Relaxed structures: P2/c InTaO4(010) on Pbcn MgNb2O6(010)

3 cells of InTaO4(010) on 1 of MgNb2O6(010), with [001] along [001]; the film is strained by −1.5% and −3.8% in the plane and +3.0% along its normal. The learned potential PET-MAD placed the film on the substrate, for up to three pairs of terminations. DFT then relaxed up to 6 Å on each side of the interface, with the rest of the substrate held and the rest of the film rigid, and the same atoms of each slab alone.

The interface (24 In, 14 Mg, 28 Nb, 180 O and 24 Ta atoms), relaxed in r2SCAN+rVV10:
270
Lattice="5.0143 0 0 0 14.1566 0 0 0 56" pbc="T T F"
O 0.018 1.332 6.769
O 2.479 12.821 6.771
O 2.7 3.507 6.909
O 4.681 5.862 6.936
O 2.834 8.294 6.93
O 4.818 10.651 6.911
Mg 1.251 7.076 7.44
Nb 1.281 2.305 7.578
Nb 1.22 11.848 7.585
Nb 3.724 4.78 7.998
Nb 3.792 9.37 7.995
Mg 3.756 14.154 8.011
O 2.195 1.081 8.545
O 0.283 3.611 8.526
O 2.144 5.727 8.521
O 0.36 8.429 8.519
O 2.223 10.541 8.528
O 0.307 13.076 8.55
O 4.62 1.171 9.737
O 4.645 5.752 9.697
O 2.875 8.401 9.694
O 2.895 12.981 9.733
O 2.84 3.604 9.796
O 4.681 10.553 9.797
Mg 1.252 0 10.073
Nb 1.215 4.846 10.205
Nb 1.291 9.312 10.204
Nb 3.757 2.258 10.89
Nb 3.764 11.9 10.888
Mg 3.76 7.078 11.008
O 0.381 3.473 11.283
O 2.065 5.968 11.327
O 0.443 8.188 11.326
O 2.128 10.684 11.282
O 2.158 1.335 11.372
O 0.349 12.822 11.373
O 4.654 1.344 12.558
O 4.572 5.958 12.604
O 2.949 8.199 12.604
O 2.867 12.812 12.558
O 2.911 3.456 12.661
O 4.611 10.701 12.661
Mg 1.254 7.078 12.897
Nb 1.264 2.256 13.007
Nb 1.244 11.901 13.007
Nb 3.771 4.822 13.753
Nb 3.751 9.334 13.753
Mg 3.761 0 13.863
O 0.403 3.622 14.099
O 2.104 10.534 14.099
O 2.065 1.121 14.156
O 2.147 5.734 14.201
O 0.36 8.423 14.201
O 0.442 13.036 14.156
O 4.572 1.121 15.446
O 4.654 5.734 15.401
O 2.867 8.423 15.401
O 2.949 13.036 15.446
O 2.911 3.622 15.503
O 4.611 10.534 15.503
Mg 1.254 0 15.739
Nb 1.264 4.822 15.849
Nb 1.244 9.334 15.849
Nb 3.771 2.256 16.595
Nb 3.751 11.901 16.595
Mg 3.761 7.078 16.705
O 0.403 3.456 16.941
O 2.104 10.701 16.941
O 2.147 1.344 17.044
O 2.065 5.958 16.999
O 0.442 8.199 16.999
O 0.36 12.812 17.044
O 4.654 1.344 18.243
O 2.867 12.812 18.243
O 2.911 3.456 18.345
O 4.572 5.958 18.288
O 2.949 8.199 18.288
O 4.611 10.701 18.345
Mg 1.254 7.078 18.581
Nb 1.264 2.256 18.691
Nb 1.244 11.901 18.691
Nb 3.771 4.822 19.437
Nb 3.751 9.334 19.437
Mg 3.761 0 19.548
O 2.065 1.121 19.841
O 0.403 3.622 19.783
O 2.104 10.534 19.783
O 0.442 13.036 19.841
O 2.147 5.734 19.886
O 0.36 8.423 19.886
O 4.567 1.123 21.134
O 4.651 5.73 21.085
O 2.871 8.428 21.086
O 2.955 13.034 21.134
O 2.901 3.618 21.183
O 4.621 10.539 21.182
Mg 1.254 0 21.43
Nb 1.259 4.819 21.535
Nb 1.249 9.338 21.535
Nb 3.749 2.248 22.28
Nb 3.772 11.909 22.28
Mg 3.761 7.078 22.404
O 0.391 3.452 22.633
O 2.116 10.705 22.633
O 2.132 1.348 22.733
O 2.064 5.958 22.673
O 0.443 8.2 22.672
O 0.375 12.81 22.732
O 4.635 1.35 23.936
O 2.887 12.808 23.936
O 2.879 3.469 24.011
O 4.574 5.946 23.989
O 2.947 8.212 23.988
O 4.643 10.689 24.01
Mg 1.254 7.079 24.271
Nb 1.223 2.291 24.377
Nb 1.284 11.868 24.377
Nb 3.708 4.83 25.113
Nb 3.813 9.329 25.112
Mg 3.761 0.001 25.267
O 2.058 1.141 25.519
O 0.377 3.624 25.481
O 2.164 5.777 25.548
O 0.343 8.381 25.548
O 2.13 10.534 25.481
O 0.449 13.018 25.519
O 4.528 1.142 26.879
O 3.033 3.577 26.873
O 4.512 5.842 26.862
O 3.009 8.316 26.861
O 4.489 10.581 26.872
O 2.993 13.015 26.879
In 1.254 0.001 27.24
In 1.266 4.708 27.228
In 1.242 9.45 27.228
Ta 3.777 2.342 28.096
Ta 3.761 7.08 28.104
Ta 3.745 11.817 28.095
O 2.176 1.322 28.573
O 0.347 3.402 28.569
O 2.174 6.044 28.563
O 0.335 8.113 28.563
O 2.161 10.755 28.568
O 0.331 12.835 28.573
O 4.682 1.318 29.724
O 2.85 3.41 29.721
O 4.675 6.033 29.703
O 2.848 8.124 29.703
O 4.673 10.747 29.72
O 2.84 12.839 29.724
Ta 1.264 2.364 30.182
Ta 1.254 7.077 30.179
Ta 1.245 11.791 30.182
In 3.762 0 31.073
In 3.765 4.715 31.073
In 3.758 9.442 31.073
O 2.015 1.15 31.412
O 0.501 3.577 31.411
O 2.017 5.872 31.404
O 0.493 8.285 31.404
O 2.008 10.58 31.411
O 0.494 13.006 31.412
O 4.52 1.15 32.819
O 3.006 3.572 32.821
O 4.52 5.869 32.819
O 3.006 8.291 32.821
O 4.52 10.588 32.819
O 3.006 13.009 32.821
In 1.253 4.717 33.154
In 1.253 9.436 33.154
In 1.253 14.155 33.154
Ta 3.762 2.358 34.055
Ta 3.762 7.077 34.055
Ta 3.762 11.796 34.055
O 2.167 1.317 34.509
O 0.34 3.403 34.514
O 2.167 6.036 34.509
O 0.34 8.122 34.514
O 2.167 10.755 34.509
O 0.34 12.841 34.514
O 4.676 1.314 35.664
O 2.849 3.402 35.665
O 4.676 6.033 35.664
O 2.849 8.12 35.665
O 4.676 10.752 35.664
O 2.849 12.839 35.665
Ta 1.255 2.36 36.121
Ta 1.255 7.079 36.121
Ta 1.255 11.798 36.121
In 3.761 -0.001 37.023
In 3.761 4.718 37.023
In 3.761 9.437 37.023
O 2.013 1.148 37.355
O 0.499 3.571 37.357
O 2.013 5.867 37.355
O 0.499 8.29 37.357
O 2.013 10.586 37.355
O 0.499 13.009 37.357
O 4.52 1.15 38.773
O 3.006 3.572 38.776
O 4.52 5.869 38.773
O 3.006 8.291 38.776
O 4.52 10.588 38.773
O 3.006 13.009 38.776
In 1.253 4.717 39.109
In 1.253 9.436 39.109
In 1.253 14.155 39.109
Ta 3.762 2.358 40.01
Ta 3.762 7.077 40.01
Ta 3.762 11.796 40.01
O 2.167 1.317 40.464
O 0.34 3.403 40.468
O 2.167 6.036 40.464
O 0.34 8.122 40.468
O 2.167 10.755 40.464
O 0.34 12.841 40.468
O 4.676 1.314 41.619
O 2.849 3.402 41.62
O 4.676 6.033 41.619
O 2.849 8.12 41.62
O 4.676 10.752 41.619
O 2.849 12.839 41.62
Ta 1.255 2.36 42.076
Ta 1.255 7.079 42.076
Ta 1.255 11.798 42.076
In 3.761 -0.001 42.977
In 3.761 4.718 42.977
In 3.761 9.437 42.977
O 2.013 1.148 43.309
O 0.499 3.571 43.312
O 2.013 5.867 43.309
O 0.499 8.29 43.312
O 2.013 10.586 43.309
O 0.499 13.009 43.312
O 4.524 1.149 44.706
O 3.002 3.571 44.706
O 4.524 5.868 44.706
O 3.002 8.29 44.706
O 4.524 10.587 44.706
O 3.002 13.009 44.706
In 1.254 4.717 45.07
In 1.254 9.436 45.07
In 1.254 14.155 45.07
Ta 3.761 2.358 45.923
Ta 3.761 7.077 45.923
Ta 3.761 11.796 45.923
O 2.182 1.318 46.409
O 0.324 3.403 46.413
O 2.182 6.037 46.409
O 0.324 8.122 46.413
O 2.182 10.756 46.409
O 0.324 12.841 46.413
O 4.725 1.303 47.527
O 2.796 3.419 47.525
O 4.725 6.021 47.527
O 2.796 8.138 47.525
O 4.725 10.74 47.527
O 2.796 12.857 47.525
Ta 1.255 2.36 48.079
Ta 1.255 7.079 48.079
Ta 1.255 11.798 48.079
In 3.762 0 48.757
In 3.762 4.718 48.757
In 3.762 9.437 48.757
O 2.205 1.238 49.252
O 0.308 3.484 49.254
O 2.205 5.957 49.252
O 0.308 8.202 49.254
O 2.205 10.676 49.252
O 0.308 12.921 49.254

The strained slab of P2/c InTaO4(010) alone (24 In, 96 O and 24 Ta atoms), relaxed in r2SCAN+rVV10:
144
Lattice="5.0143 0 0 0 14.1566 0 0 0 35.84" pbc="T T F"
O 4.706 1.238 6.724
O 2.819 3.481 6.724
O 4.705 5.957 6.724
O 2.819 8.2 6.724
O 4.706 10.675 6.724
O 2.819 12.919 6.724
In 1.255 0 7.208
In 1.255 4.719 7.208
In 1.255 9.437 7.208
Ta 3.762 2.359 7.899
Ta 3.762 7.078 7.899
Ta 3.762 11.797 7.899
O 2.218 1.296 8.456
O 0.291 3.424 8.456
O 2.218 6.014 8.456
O 0.291 8.142 8.456
O 2.218 10.733 8.456
O 0.291 12.861 8.456
O 4.689 1.317 9.567
O 2.834 3.402 9.567
O 4.689 6.035 9.567
O 2.834 8.121 9.567
O 4.689 10.754 9.567
O 2.834 12.839 9.567
Ta 1.255 2.359 10.055
Ta 1.255 7.077 10.055
Ta 1.255 11.796 10.055
In 3.762 -0.001 10.915
In 3.762 4.718 10.915
In 3.762 9.437 10.915
O 2.016 1.15 11.276
O 0.494 3.568 11.276
O 2.016 5.868 11.276
O 0.494 8.287 11.276
O 2.016 10.587 11.276
O 0.494 13.006 11.276
O 4.521 1.149 12.673
O 3.007 3.571 12.676
O 4.521 5.868 12.673
O 3.007 8.29 12.676
O 4.521 10.587 12.673
O 3.007 13.009 12.676
In 1.254 4.716 13.009
In 1.254 9.435 13.009
In 1.254 14.154 13.009
Ta 3.763 2.358 13.91
Ta 3.763 7.077 13.91
Ta 3.763 11.795 13.91
O 2.168 1.316 14.364
O 0.342 3.402 14.368
O 2.168 6.035 14.364
O 0.342 8.121 14.368
O 2.168 10.754 14.364
O 0.342 12.84 14.368
O 4.677 1.313 15.519
O 2.85 3.401 15.52
O 4.677 6.032 15.519
O 2.85 8.12 15.52
O 4.677 10.751 15.519
O 2.85 12.839 15.52
Ta 1.256 2.359 15.976
Ta 1.256 7.078 15.976
Ta 1.256 11.797 15.976
In 3.762 4.717 16.877
In 3.762 9.436 16.877
In 3.762 14.155 16.877
O 2.014 1.147 17.209
O 0.5 3.57 17.212
O 2.014 5.866 17.209
O 0.5 8.289 17.212
O 2.014 10.585 17.209
O 0.5 13.008 17.212
O 4.521 1.149 18.628
O 3.007 3.571 18.63
O 4.521 5.868 18.628
O 3.007 8.29 18.63
O 4.521 10.587 18.628
O 3.007 13.009 18.63
In 1.254 4.716 18.963
In 1.254 9.435 18.963
In 1.254 14.154 18.963
Ta 3.763 2.358 19.864
Ta 3.763 7.077 19.864
Ta 3.763 11.795 19.864
O 2.168 1.316 20.318
O 0.342 3.402 20.323
O 2.168 6.035 20.318
O 0.342 8.121 20.323
O 2.168 10.754 20.318
O 0.342 12.84 20.323
O 4.677 1.313 21.474
O 2.85 3.401 21.474
O 4.677 6.032 21.474
O 2.85 8.12 21.474
O 4.677 10.751 21.474
O 2.85 12.839 21.474
Ta 1.256 2.359 21.93
Ta 1.256 7.078 21.93
Ta 1.256 11.797 21.93
In 3.762 4.717 22.832
In 3.762 9.436 22.832
In 3.762 14.155 22.832
O 2.014 1.147 23.164
O 0.5 3.57 23.166
O 2.014 5.866 23.164
O 0.5 8.289 23.166
O 2.014 10.585 23.164
O 0.5 13.008 23.166
O 4.526 1.149 24.56
O 3.003 3.57 24.561
O 4.526 5.868 24.56
O 3.003 8.289 24.561
O 4.526 10.586 24.56
O 3.003 13.008 24.561
In 1.255 4.716 24.925
In 1.255 9.435 24.925
In 1.255 14.154 24.925
Ta 3.763 2.357 25.777
Ta 3.763 7.076 25.777
Ta 3.763 11.795 25.777
O 2.183 1.317 26.264
O 0.325 3.402 26.268
O 2.183 6.036 26.264
O 0.325 8.121 26.268
O 2.183 10.755 26.264
O 0.325 12.84 26.268
O 4.727 1.302 27.381
O 2.797 3.418 27.379
O 4.727 6.021 27.381
O 2.797 8.137 27.379
O 4.727 10.74 27.381
O 2.797 12.856 27.379
Ta 1.256 2.359 27.933
Ta 1.256 7.078 27.933
Ta 1.256 11.797 27.933
In 3.763 -0.001 28.612
In 3.763 4.718 28.612
In 3.763 9.437 28.612
O 2.206 1.238 29.106
O 0.309 3.483 29.108
O 2.206 5.957 29.106
O 0.309 8.201 29.108
O 2.206 10.675 29.106
O 0.309 12.92 29.108
